Relaxed surfaces of Co4GeB (Pnma)

Miller indices refer to the conventional cell with roughly a = 6.2 Å, b = 2.7 Å, c = 14.7 Å. A slab's termination, or an adsorbate's site, needn't be the most stable one. Unless it was free, the lattice is the bulk crystal's, which may come from another functional.

A (001) slab (4 B, 16 Co and 4 Ge atoms), relaxed in r2SCAN:
24
Lattice="2.769 0 0 0 6.1021 0 0 0 27.3246" pbc="T T F"
Ge 0.692 1.476 7.113
Co 2.077 3.524 7.189
Co 0.692 5.375 7.962
Co 0.692 3.005 9.061
B 2.077 4.568 9.189
Co 2.077 0.897 9.432
Co 0.692 5.224 10.577
B 0.692 1.527 10.861
Co 2.077 3.056 10.963
Co 2.077 0.759 12.108
Ge 2.077 4.582 12.719
Co 0.692 2.627 13.029
Co 0.692 5.677 14.296
Ge 2.077 1.53 14.606
Co 2.077 3.809 15.216
Co 2.077 0.004 16.362
B 0.692 4.576 16.463
Co 0.692 2.172 16.748
Co 2.077 3.946 17.892
B 2.077 1.516 18.136
Co 0.692 6.055 18.264
Co 0.692 2.323 19.363
Co 2.077 0.472 20.136
Ge 0.692 4.526 20.211

A (102) slab (12 B, 48 Co and 12 Ge atoms, net moment 0.3 μB), relaxed in r2SCAN with the first 29 atoms held:
72
Lattice="2.769 0 0 0 19.0163 0 0 0 28.0579" pbc="T T F"
Co 2.077 6.589 11.459
Ge 2.077 2.547 11.689
Ge 0.692 12.056 11.69
Co 0.692 14.377 11.732
Co 2.077 10.135 11.875
Co 0.692 16.911 12.431
Co 2.077 0.132 12.696
B 0.692 5.914 12.849
Co 0.692 8.27 12.865
B 2.077 15.423 12.851
Co 2.077 4.462 13.051
Co 2.077 13.074 13.394
Co 0.692 2.026 13.547
Co 0.692 10.638 13.89
Co 2.077 6.83 14.076
B 2.077 9.186 14.091
B 0.692 18.693 14.09
Co 0.692 14.968 14.244
Co 2.077 17.206 14.509
Co 0.692 4.965 15.066
Co 2.077 0.723 15.209
Ge 2.077 3.044 15.251
Ge 0.692 12.553 15.252
Co 0.692 8.511 15.482
Co 2.077 10.505 16.139
Ge 2.077 6.463 16.368
Ge 0.692 15.972 16.369
Co 0.692 18.293 16.412
Co 2.077 14.052 16.555
Ge 0.692 8.134 6.679
Co 0.692 10.496 7.119
Co 2.077 6.271 7.418
Co 0.692 12.947 7.929
Co 2.077 15.018 8.048
Co 0.692 4.399 8.099
B 2.077 11.446 8.202
Co 2.077 0.363 8.477
B 0.692 1.765 8.503
Co 2.077 9.048 8.546
Co 0.692 16.978 8.726
Co 2.077 2.876 9.317
Co 0.692 6.692 9.295
B 2.077 5.184 9.407
B 0.692 14.672 9.47
Co 0.692 10.961 9.6
Co 2.077 13.184 9.887
Co 0.692 1.007 10.471
Ge 0.692 8.665 10.527
Co 2.077 15.807 10.481
Ge 2.077 18.089 10.539
Co 0.692 4.588 10.826
Co 0.692 1.813 17.054
Co 2.077 4.069 17.337
B 2.077 0.337 17.528
B 0.692 9.794 17.502
Co 0.692 12.17 17.515
Co 2.077 8.336 17.821
Co 2.077 17.08 18.149
Co 0.692 5.887 18.319
Co 0.692 14.684 18.497
B 2.077 13.154 18.626
B 0.692 3.529 18.742
Co 2.077 10.73 18.756
Co 2.077 2.053 19.044
Co 0.692 18.944 18.971
Co 2.077 4.545 19.804
Co 0.692 8.942 19.79
Co 0.692 12.541 20.026
Ge 2.077 6.935 20.139
Ge 0.692 16.661 20.177
Co 2.077 14.574 20.457
Ge 2.077 10.706 21.146

A (100) slab (8 B, 32 Co and 8 Ge atoms, net moment 0.6 μB), relaxed in r2SCAN:
48
Lattice="2.769 0 0 0 14.5835 0 0 0 26.2295" pbc="T T F"
Co 0.692 13.587 7.255
Co 2.077 11.681 7.754
Ge 0.692 9.704 7.941
Co 2.077 4.975 7.978
Co 2.077 7.642 8.01
Ge 2.077 2.573 8.366
B 0.692 6.271 8.575
B 2.077 13.821 8.733
Co 0.692 0.668 9.174
Co 0.692 12.521 9.461
Co 0.692 4.151 9.777
Co 0.692 8.263 9.978
Co 2.077 6.319 10.118
Co 2.077 10.293 10.173
Co 2.077 2.103 10.801
Co 2.077 14.08 10.968
B 2.077 8.157 11.545
B 0.692 0.88 11.613
Ge 0.692 11.802 11.624
Ge 2.077 4.648 11.709
Co 0.692 6.766 12.23
Co 0.692 9.449 12.213
Co 0.692 3.006 12.659
Co 2.077 0.947 13.139
Co 0.692 13.636 13.09
Co 2.077 11.577 13.571
Co 2.077 5.134 14.016
Co 2.077 7.817 14
Ge 0.692 9.935 14.521
Ge 2.077 2.781 14.606
B 2.077 13.704 14.617
B 0.692 6.426 14.685
Co 0.692 0.504 15.261
Co 0.692 12.48 15.428
Co 0.692 4.291 16.057
Co 0.692 8.265 16.111
Co 2.077 6.32 16.252
Co 2.077 10.432 16.453
Co 2.077 2.063 16.768
Co 2.077 13.915 17.055
B 0.692 0.763 17.497
B 2.077 8.312 17.655
Ge 0.692 12.011 17.863
Co 0.692 6.941 18.219
Ge 2.077 4.879 18.288
Co 0.692 9.608 18.251
Co 0.692 2.903 18.476
Co 2.077 0.996 18.975

A (104) slab (16 B, 64 Co and 16 Ge atoms, net moment 2.7 μB), relaxed in r2SCAN:
96
Lattice="2.769 0 0 0 28.4332 0 0 0 26.5749" pbc="T T F"
Co 2.077 28.089 7.231
Co 2.077 16.731 7.469
Co 0.692 18.701 7.464
Co 0.692 1.619 7.709
Co 0.692 12.387 7.931
Co 0.692 14.816 8.003
Co 0.692 4.203 8.101
Ge 2.077 20.61 8.137
Ge 2.077 24.42 8.144
Ge 0.692 10.016 8.194
Co 0.692 22.514 8.228
Ge 0.692 6.536 8.414
B 2.077 2.888 8.603
B 0.692 27.838 8.679
B 2.077 13.527 8.823
B 0.692 17.014 8.927
Co 2.077 26.49 9.182
Co 2.077 8.394 9.301
Co 2.077 0.758 9.383
Co 2.077 18.53 9.415
Co 2.077 11.371 9.743
Co 2.077 15.716 9.796
Co 2.077 4.854 10.095
Co 0.692 2.738 10.177
Co 0.692 13.508 10.256
Co 2.077 22.151 10.33
Co 0.692 24.184 10.313
Co 0.692 6.864 10.798
Co 0.692 20.12 10.852
Co 0.692 27.67 10.916
Co 0.692 9.388 11.084
Co 0.692 17.517 11.072
Ge 2.077 1.081 11.639
B 0.692 4.636 11.606
Ge 2.077 25.836 11.576
B 2.077 8.087 11.739
Ge 0.692 11.596 11.755
Ge 0.692 15.256 11.842
B 2.077 18.864 11.76
B 0.692 22.287 11.819
Co 2.077 3.339 12.314
Co 2.077 23.661 12.43
Co 2.077 5.917 12.47
Co 2.077 13.43 12.602
Co 2.077 21.048 12.74
Co 2.077 16.846 13.037
Co 0.692 18.902 13.244
Co 0.692 7.934 13.285
Co 2.077 10.023 13.29
Co 2.077 27.488 13.331
Co 0.692 1.111 13.538
Co 0.692 25.341 13.835
Co 0.692 4.526 13.973
Co 0.692 12.039 14.105
Co 0.692 22.729 14.145
Co 0.692 14.617 14.261
Ge 2.077 2.701 14.733
Ge 2.077 6.361 14.82
B 0.692 9.87 14.836
B 2.077 24.103 14.756
B 0.692 27.525 14.815
Ge 0.692 16.875 14.936
B 2.077 13.321 14.969
Ge 0.692 20.554 14.998
Co 2.077 0.44 15.503
Co 2.077 8.569 15.491
Co 2.077 18.72 15.659
Co 2.077 26.27 15.723
Co 2.077 11.092 15.777
Co 0.692 24.239 16.245
Co 2.077 4.449 16.319
Co 2.077 22.206 16.262
Co 2.077 15.219 16.398
Co 0.692 13.103 16.48
Co 0.692 2.241 16.779
Co 0.692 6.585 16.832
Co 0.692 17.199 17.192
Co 0.692 27.86 17.159
Co 0.692 9.562 17.274
Co 0.692 19.9 17.393
B 2.077 0.943 17.648
B 0.692 4.43 17.752
B 2.077 18.552 17.896
B 0.692 15.069 17.972
Ge 2.077 11.421 18.161
Co 2.077 23.876 18.346
Ge 2.077 7.94 18.381
Ge 0.692 21.97 18.43
Ge 0.692 25.78 18.438
Co 2.077 13.754 18.474
Co 2.077 3.141 18.572
Co 2.077 5.57 18.644
Co 2.077 16.337 18.866
Co 0.692 1.226 19.106
Co 2.077 27.689 19.111
Co 0.692 18.301 19.344

A (102) slab (12 B, 48 Co and 12 Ge atoms, net moment 1.2 μB), relaxed in r2SCAN with the first 29 atoms held:
72
Lattice="2.769 0 0 0 19.0163 0 0 0 27.8295" pbc="T T F"
Co 2.077 6.589 11.46
Ge 2.077 2.547 11.69
Ge 0.692 12.056 11.691
Co 0.692 14.377 11.733
Co 2.077 10.135 11.876
Co 0.692 16.911 12.432
Co 2.077 0.132 12.697
B 0.692 5.914 12.85
Co 0.692 8.27 12.866
B 2.077 15.423 12.852
Co 2.077 4.462 13.052
Co 2.077 13.074 13.395
Co 0.692 2.026 13.548
Co 0.692 10.638 13.891
Co 2.077 6.83 14.077
B 2.077 9.186 14.093
B 0.692 18.693 14.091
Co 0.692 14.968 14.246
Co 2.077 17.206 14.51
Co 0.692 4.965 15.067
Co 2.077 0.723 15.21
Ge 2.077 3.044 15.252
Ge 0.692 12.553 15.253
Co 0.692 8.511 15.483
Co 2.077 10.505 16.14
Ge 2.077 6.463 16.369
Ge 0.692 15.972 16.37
Co 0.692 18.293 16.413
Co 2.077 14.052 16.556
Ge 0.692 8.209 6.728
Ge 2.077 17.442 6.843
Co 0.692 10.622 7.068
Co 2.077 6.305 7.421
Co 0.692 12.964 7.857
Co 2.077 15.129 7.993
Co 0.692 4.421 8.094
B 2.077 11.454 8.29
Co 2.077 0.368 8.413
B 0.692 1.775 8.499
Co 2.077 9.097 8.579
Co 0.692 17.018 8.812
Co 2.077 2.876 9.303
Co 0.692 6.708 9.298
B 2.077 5.198 9.404
B 0.692 14.717 9.413
Co 0.692 10.981 9.628
Co 2.077 13.247 9.88
Co 0.692 1.02 10.456
Ge 0.692 8.684 10.523
Co 2.077 15.797 10.495
Ge 2.077 18.11 10.562
Co 0.692 4.588 10.817
Co 0.692 1.837 17.061
Co 2.077 4.131 17.297
B 2.077 0.366 17.516
B 0.692 9.909 17.527
Co 0.692 12.162 17.535
Co 2.077 8.416 17.702
Co 2.077 17.109 18.16
Co 0.692 6.009 18.318
Co 0.692 14.743 18.5
B 0.692 3.64 18.632
B 2.077 13.21 18.599
Co 2.077 10.759 18.916
Co 0.692 18.999 18.956
Co 2.077 2.139 19.075
Co 0.692 8.867 19.611
Co 2.077 4.49 19.841
Co 0.692 12.609 19.976
Ge 2.077 6.906 20.169
Ge 0.692 16.723 20.195
Co 2.077 14.621 20.445

A (113) slab (20 B, 80 Co and 20 Ge atoms, net moment 2.6 μB), relaxed in r2SCAN:
120
Lattice="6.7009 0 0 3.4326 16.4287 0 0 0 24.9606" pbc="T T F"
Co 7.882 10.377 7.173
Ge 5.761 8.261 7.266
Co 5.999 5.795 7.401
Co 8.174 7.977 7.523
Co 3.578 9.266 7.519
B 6.906 12.335 7.54
B 5.327 3.888 7.618
Ge 1.714 5.592 7.611
Ge 7.388 16.284 7.706
Co 3.833 6.691 7.804
Co 5.583 10.74 7.779
Co 3.365 3.908 7.885
Co 5.117 1.96 7.993
Ge 3.415 14.049 7.983
Co 2.483 1.687 8.147
Co 7.241 3.446 8.142
Co 4.96 15.87 8.172
B 0.437 1.42 8.436
Co 7.778 14.007 8.431
Co 3.447 11.606 8.681
Co 5.497 13.113 8.697
B 2.245 9.919 8.828
Co 9.392 16.25 9.023
Co 6.964 9.283 9.247
Co 7.584 11.602 9.204
B 4.157 2.997 9.434
Co 5.156 4.789 9.414
Co 7.018 6.891 9.555
Co 2.468 8.024 9.645
B 5.578 11.344 9.649
Co 4.465 9.618 9.83
Co 2.159 2.912 10.039
Co 2.826 5.345 9.953
Ge 4.608 7.097 9.963
Ge 6.342 15.205 10.019
Co 1.412 0.642 10.233
Co 4.003 1.09 10.244
Co 6.177 2.334 10.185
Ge 7.297 4.656 10.307
Ge 8.979 13.081 10.36
Co 3.977 14.725 10.435
Co 2.288 10.348 10.856
B 6.213 0.385 10.968
B 7.854 8.658 11.004
Co 6.598 13.005 10.962
Co 4.299 12.011 11.056
Co 8.333 15.29 11.234
Co 6.469 10.526 11.261
Co 4.128 3.506 11.395
Co 5.922 8.242 11.464
B 2.847 1.971 11.738
Co 5.762 5.772 11.785
Co 8.045 6.78 11.762
B 4.531 10.134 11.806
Co 3.385 8.409 12.002
Ge 3.433 5.807 12.239
Co 0.878 1.698 12.296
Co 1.837 4.027 12.279
Co 6.276 16.41 12.441
Co 5.002 1.18 12.52
Ge 6.169 3.517 12.508
Ge 5.109 14.073 12.452
Ge 7.844 11.783 12.722
Co 9.44 13.563 12.682
Co 3.699 15.892 12.664
Co 7.892 9.181 12.959
B 6.747 7.456 13.155
Co 3.232 10.81 13.198
Co 5.515 11.818 13.176
B 8.431 15.618 13.222
Co 5.356 9.348 13.496
Co 7.15 14.083 13.565
Co 2.944 2.3 13.726
Co 4.809 7.064 13.7
Co 6.978 5.579 13.904
B 1.632 0.776 13.993
Co 4.68 4.584 13.999
B 3.424 8.932 13.956
Co 2.288 7.242 14.105
Co 0.6 2.865 14.525
Ge 2.299 4.509 14.6
Co 3.842 0.071 14.716
Co 6.433 0.519 14.728
Ge 3.98 12.933 14.653
Co 5.101 15.256 14.775
Ge 4.936 2.384 14.941
Co 9.119 14.677 14.921
Ge 6.67 10.493 14.997
Co 8.451 12.245 15.008
Co 6.812 7.972 15.131
B 5.7 6.246 15.311
Co 2.109 9.566 15.316
Co 4.26 10.699 15.406
Co 6.122 12.801 15.546
B 7.12 14.593 15.527
Co 4.314 8.307 15.713
Co 3.694 5.988 15.756
Co 1.886 1.34 15.938
B 2.332 7.67 16.133
Co 5.78 4.477 16.263
Co 7.83 5.984 16.28
Co 3.499 3.583 16.53
B 4.14 16.169 16.524
Co 6.318 1.719 16.789
Co 4.037 14.144 16.818
Co 8.795 15.903 16.813
Ge 1.162 3.541 16.978
Co 6.161 15.63 16.968
Co 7.913 13.681 17.076
Co 5.694 6.85 17.182
Co 7.445 10.899 17.157
Ge 3.89 1.305 17.255
Ge 2.863 11.998 17.35
B 5.951 13.702 17.343
B 4.372 5.255 17.421
Co 7.7 8.324 17.441
Co 3.104 9.613 17.437
Co 5.279 11.795 17.559
Ge 5.517 9.329 17.695
Co 3.396 7.213 17.787

A (104) slab (16 B, 64 Co and 16 Ge atoms, net moment 2.9 μB), relaxed in r2SCAN with the first 37 atoms held:
96
Lattice="2.769 0 0 0 28.4332 0 0 0 26.411" pbc="T T F"
Co 0.692 12.078 10.914
Co 0.692 4.443 10.95
Co 0.692 22.71 10.964
Co 0.692 14.652 11.102
Ge 2.077 6.287 11.687
B 0.692 9.848 11.675
Ge 0.692 20.505 11.688
B 2.077 24.066 11.676
Ge 2.077 2.69 11.758
B 2.077 13.347 11.77
Ge 0.692 16.908 11.758
B 0.692 27.562 11.769
Co 2.077 8.543 12.343
Co 2.077 0.485 12.481
Co 2.077 11.117 12.531
Co 2.077 18.752 12.495
Co 2.077 26.295 12.655
Co 2.077 22.027 12.962
Co 0.692 24.095 13.141
Co 0.692 13.167 13.305
Co 2.077 15.266 13.27
Co 2.077 4.338 13.433
Co 0.692 6.406 13.613
Co 0.692 2.138 13.92
Co 0.692 17.316 14.043
Co 0.692 9.681 14.08
Co 0.692 27.948 14.094
Co 0.692 19.89 14.232
B 2.077 0.871 14.805
Ge 2.077 11.525 14.817
B 0.692 15.086 14.805
Ge 0.692 25.743 14.817
B 0.692 4.367 14.899
Ge 2.077 7.929 14.887
B 2.077 18.585 14.9
Ge 0.692 22.146 14.888
Co 2.077 13.781 15.473
Co 2.077 4.915 7.204
Co 0.692 2.955 7.286
Co 2.077 21.947 7.342
Co 0.692 23.921 7.366
Co 0.692 6.891 7.745
Co 0.692 17.547 7.882
Co 0.692 20.014 7.874
Ge 2.077 25.809 8.111
Ge 2.077 1.136 8.174
Co 0.692 9.427 8.182
Ge 0.692 15.195 8.219
Co 0.692 27.688 8.231
Ge 0.692 11.756 8.512
B 0.692 4.635 8.691
B 2.077 8.092 8.673
B 2.077 18.736 8.696
B 0.692 22.228 8.799
Co 2.077 3.252 9.301
Co 2.077 23.727 9.325
Co 2.077 5.971 9.419
Co 2.077 13.6 9.362
Co 2.077 20.929 9.645
Co 2.077 16.602 9.731
Co 2.077 10.068 10.147
Co 0.692 18.732 10.136
Co 0.692 7.966 10.23
Co 2.077 27.403 10.309
Co 0.692 1.02 10.363
Co 0.692 25.343 10.763
Co 2.077 23.948 15.515
Co 2.077 5.687 15.602
Co 2.077 16.348 15.712
Co 2.077 3.073 15.796
Co 2.077 27.406 16.19
Co 0.692 1.014 16.275
Co 2.077 20.505 16.297
Co 0.692 18.391 16.417
Co 2.077 9.691 16.462
Co 0.692 11.82 16.848
Co 0.692 7.475 16.917
Co 0.692 4.644 17.245
Co 0.692 14.815 17.212
Co 0.692 22.57 17.235
Co 0.692 25.161 17.212
B 2.077 23.876 17.648
B 2.077 6.155 17.755
B 0.692 20.309 17.785
B 0.692 9.677 17.928
Ge 2.077 16.656 18.099
Ge 0.692 27.167 18.35
Co 2.077 0.637 18.368
Ge 2.077 13.235 18.368
Co 2.077 19 18.449
Ge 0.692 2.546 18.496
Co 2.077 8.364 18.671
Co 2.077 10.892 18.682
Co 2.077 21.392 18.765
Co 2.077 4.451 19.194
Co 0.692 6.43 19.208

A (112) slab (20 B, 80 Co and 20 Ge atoms, net moment 4.7 μB), relaxed in r2SCAN:
120
Lattice="6.7009 0 0 2.2884 15.4308 0 0 0 26.6999" pbc="T T F"
Ge 4.686 6.204 7.201
Ge 0.695 3.701 7.401
Co 7.056 6.1 7.485
Co 2.571 7.181 7.52
Co 5.174 3.973 7.597
B 4.194 2.352 7.907
Co 2.878 4.537 7.851
Co 2.245 9.644 8.144
B 7.613 8.115 8.171
Co 2.178 2.212 8.353
Co 6.495 9.903 8.483
Co 6.146 1.899 8.647
Ge 5.169 13.808 8.727
Co 3.993 0.59 8.847
Co 5.715 7.72 8.821
B 4.519 9.682 8.908
Co 1.379 0.155 8.957
Ge 7.893 11.694 9.056
Co 2.765 13.421 9.259
B 8.364 15.414 9.356
Co 1.301 6.513 9.528
Co 3.381 8.116 9.509
Co 5.86 5.399 9.593
Co 4.043 3.19 9.703
Co 5.466 11.621 9.742
Ge 3.452 5.61 9.889
Co 7.153 13.901 9.973
B 2.862 1.605 10.147
Co 1.706 3.853 10.173
Co 3.219 10.659 10.161
Co 7.868 8.969 10.274
Co 0.903 1.533 10.73
Ge 6.144 3.331 10.664
B 6.631 7.353 10.694
Co 5.353 9.219 10.656
Co 5.032 1.056 10.972
Co 5.128 15.195 11.064
Ge 4.014 12.906 11.218
Co 2.533 14.769 11.236
Co 4.745 6.997 11.286
B 3.421 8.989 11.333
Co 8.324 12.435 11.522
Ge 6.744 10.728 11.725
Co 6.885 5.621 11.783
Co 2.24 7.291 11.761
B 7.264 14.644 11.858
Co 2.926 2.358 11.997
Co 4.608 4.64 11.951
Co 6.052 13.089 12.325
Ge 2.234 4.704 12.405
Co 4.411 10.812 12.369
B 1.707 0.81 12.48
Co 6.735 8.181 12.61
Co 2.089 9.836 12.563
Co 0.633 2.995 12.753
Co 6.433 0.69 13.124
Ge 4.987 2.526 13.08
B 5.627 6.492 13.077
Co 4.203 8.417 13.118
Co 3.875 0.219 13.311
Co 3.97 14.388 13.389
Co 3.643 6.19 13.582
B 2.218 8.115 13.623
Ge 2.858 12.081 13.62
Co 8.113 13.917 13.576
Co 7.212 11.611 13.947
Co 5.756 4.771 14.137
Co 1.11 6.426 14.09
B 6.138 13.796 14.22
Co 3.434 3.794 14.331
Ge 5.611 9.903 14.295
Co 1.793 1.518 14.375
Co 3.237 9.967 14.749
Co 4.919 12.249 14.703
B 2.87 15.394 14.842
Co 5.605 7.316 14.939
Co 7.662 8.985 14.917
Ge 1.101 3.879 14.975
Co 6.222 2.172 15.178
B 4.425 5.617 15.366
Co 3.1 7.61 15.414
Ge 3.831 1.7 15.481
Co 7.601 15.269 15.464
Co 5.005 14.842 15.636
Co 2.813 13.551 15.728
Co 2.493 5.388 16.044
B 1.214 7.254 16.006
Ge 1.701 11.276 16.036
Co 6.942 13.074 15.97
Co 6.678 5.638 16.426
Co 4.626 3.948 16.539
Co 6.139 10.754 16.527
B 4.983 13.001 16.553
Co 0.693 0.706 16.727
Ge 4.393 8.997 16.811
Co 2.379 2.986 16.958
Co 3.802 11.417 16.997
Co 1.985 9.208 17.107
Co 4.464 6.49 17.191
Co 6.544 8.094 17.172
B 8.47 14.624 17.344
Co 5.08 1.186 17.441
Ge 6.653 2.913 17.644
Co 6.466 14.452 17.743
B 3.327 4.925 17.792
Co 2.13 6.887 17.879
Co 3.852 14.016 17.853
Ge 2.676 0.798 17.973
Co 8.4 12.707 18.053
Co 1.351 4.703 18.217
Co 5.667 12.395 18.347
B 6.933 6.492 18.529
Co 5.6 4.963 18.556
Co 4.967 10.07 18.849
B 3.651 12.255 18.793
Co 2.671 10.634 19.103
Co 5.274 7.426 19.18
Co 7.49 8.507 19.215
Ge 7.15 10.906 19.299
Ge 3.159 8.403 19.499

A (102) slab (12 B, 48 Co and 12 Ge atoms, net moment 2 μB), relaxed in r2SCAN:
72
Lattice="2.769 0 0 0 19.0163 0 0 0 29.1749" pbc="T T F"
Ge 0.692 4.452 6.966
Ge 0.692 8.114 7.93
Co 2.077 2.693 8.065
Co 2.077 6.144 8.178
Co 0.692 10.524 8.283
Co 0.692 12.984 9.111
Co 2.077 15.036 9.215
B 0.692 1.873 9.352
Co 0.692 4.389 9.358
B 2.077 11.514 9.358
Co 2.077 0.401 9.486
Co 2.077 9.186 9.725
Co 0.692 16.991 9.843
Co 0.692 6.757 10.22
Co 2.077 2.902 10.521
B 2.077 5.339 10.564
B 0.692 14.685 10.642
Co 0.692 10.993 10.78
Co 2.077 13.197 11.084
Co 0.692 1.019 11.469
Ge 0.692 8.592 11.647
Co 2.077 15.822 11.645
Ge 2.077 18.111 11.593
Co 0.692 4.61 11.934
Co 2.077 6.613 12.538
Ge 2.077 2.544 12.774
Ge 0.692 12.049 12.899
Co 0.692 14.401 12.921
Co 2.077 10.086 13.018
Co 0.692 16.924 13.538
Co 2.077 0.109 13.751
B 0.692 5.923 13.911
Co 0.692 8.287 13.994
B 2.077 15.453 14.023
Co 2.077 4.456 14.167
Co 0.692 1.996 14.604
Co 2.077 13.104 14.571
Co 0.692 10.644 15.008
Co 2.077 6.813 15.181
B 0.692 18.663 15.152
B 2.077 9.177 15.264
Co 0.692 14.991 15.424
Co 2.077 17.193 15.637
Co 0.692 5.014 16.157
Co 2.077 0.699 16.254
Ge 2.077 3.051 16.276
Ge 0.692 12.556 16.401
Co 0.692 8.487 16.637
Co 2.077 10.49 17.241
Ge 2.077 6.509 17.528
Co 0.692 18.294 17.53
Ge 0.692 16.006 17.582
Co 2.077 14.081 17.706
Co 0.692 1.903 18.091
Co 2.077 4.107 18.395
B 2.077 0.415 18.533
B 0.692 9.761 18.611
Co 0.692 12.198 18.654
Co 2.077 8.343 18.955
Co 2.077 17.126 19.332
Co 0.692 5.915 19.45
Co 0.692 14.699 19.689
B 0.692 3.586 19.817
Co 2.077 10.711 19.817
B 2.077 13.227 19.823
Co 0.692 0.064 19.96
Co 2.077 2.116 20.064
Co 2.077 4.576 20.892
Co 0.692 8.956 20.997
Co 0.692 12.407 21.11
Ge 2.077 6.986 21.245
Ge 2.077 10.648 22.209

A (111) slab (20 B, 80 Co and 20 Ge atoms, net moment 3.6 μB), relaxed in r2SCAN:
120
Lattice="6.7009 0 0 1.1442 14.7999 0 0 0 26.525" pbc="T T F"
Ge 3.519 4.803 7.351
Co 5.877 5.03 7.501
Co 1.448 5.965 7.529
Co 3.921 0.075 7.55
Ge 4.058 12.59 7.579
Co 1.106 8.45 7.746
Co 2.599 14.399 7.675
Co 4.03 2.555 7.906
B 6.452 6.981 8.022
Co 5.338 8.762 8.044
B 2.5 1.39 8.202
Co 1.746 3.398 8.222
B 7.353 14.358 8.237
Co 1.662 12.322 8.271
Ge 6.759 10.602 8.357
B 3.363 8.609 8.494
Ge 6.195 2.984 8.561
Co 4.513 6.652 8.7
Co 6.032 12.97 8.887
Co 4.304 10.663 8.973
Co 0.814 1.218 9.196
Co 5.104 0.771 9.441
Co 2.219 7.197 9.384
Co 6.863 5.581 9.581
Co 2.076 9.759 9.597
Co 3.985 14.407 9.737
Co 4.672 4.49 9.822
Co 6.721 8.124 9.942
Co 2.947 2.214 10.119
Ge 2.33 4.745 10.072
Co 1.449 13.936 10.06
Co 4.225 8.434 10.29
Ge 2.884 12.109 10.298
B 5.466 6.587 10.592
Co 7.202 11.704 10.674
B 6.178 13.924 10.664
Co 0.647 3.109 10.792
B 1.709 0.858 10.964
B 2.32 8.344 11.042
Ge 5.587 10.117 11.112
Ge 5.031 2.62 11.203
Co 3.592 6.349 11.285
Co 4.9 12.548 11.355
Co 6.443 0.819 11.6
Co 1.091 6.725 11.676
Co 3.278 10.271 11.768
Co 3.872 0.406 11.856
Co 5.73 5.065 11.949
Co 0.938 9.342 12.088
Co 2.832 13.974 12.205
Co 3.459 4.107 12.262
Co 5.596 7.716 12.386
Co 6.983 13.529 12.495
Co 1.787 1.833 12.72
Ge 1.083 4.301 12.769
Ge 1.694 11.704 12.786
Co 3.048 8.027 12.882
B 4.499 6.127 13.124
B 5.007 13.535 13.097
Co 6.058 11.288 13.191
Co 6.199 2.653 13.334
B 0.55 0.405 13.428
B 1.058 7.813 13.401
Co 2.509 5.914 13.643
Ge 3.863 2.236 13.739
Ge 4.474 9.64 13.756
Co 3.769 12.108 13.805
Co 5.275 0.412 14.03
Co 6.662 6.225 14.139
Co 2.097 9.833 14.263
Co 3.868 14.766 14.32
Co 4.619 4.598 14.437
Co 6.528 8.876 14.576
Co 1.685 13.534 14.669
Co 2.278 3.67 14.757
Co 4.466 7.215 14.849
Co 5.815 13.121 14.925
Co 0.657 1.392 15.17
Co 1.965 7.591 15.24
Ge 7.227 11.32 15.322
Ge 6.671 3.824 15.413
B 3.237 5.597 15.483
B 3.847 13.083 15.561
Co 4.91 10.832 15.733
B 6.08 0.016 15.861
Co 5.055 2.236 15.851
B 6.791 7.354 15.933
Ge 2.672 1.832 16.227
Co 1.332 5.506 16.235
Co 2.61 11.727 16.406
Co 4.108 0.004 16.465
Ge 3.226 9.196 16.453
Co 5.537 5.816 16.583
Co 0.884 9.451 16.703
Co 2.716 14.334 16.788
Co 3.481 4.181 16.928
Co 5.395 8.359 16.944
Co 3.338 6.744 17.141
Co 7.154 13.17 17.084
Co 4.742 12.722 17.329
Co 6.225 0.97 17.638
Co 1.253 3.277 17.552
Co 1.044 7.289 17.825
B 2.194 5.332 18.031
Ge 6.062 10.957 17.964
Ge 5.499 3.339 18.169
Co 3.895 1.619 18.254
Co 3.811 10.543 18.303
B 3.056 12.551 18.323
B 6.048 14.382 18.288
Co 6.92 5.179 18.481
B 5.806 6.959 18.503
Co 1.527 11.386 18.619
Co 4.451 5.491 18.779
Co 4.102 14.342 18.85
Ge 1.499 1.35 18.946
Co 4.109 7.976 18.996
Co 6.381 8.911 19.024
Co 1.636 13.866 18.975
Ge 2.037 9.138 19.174
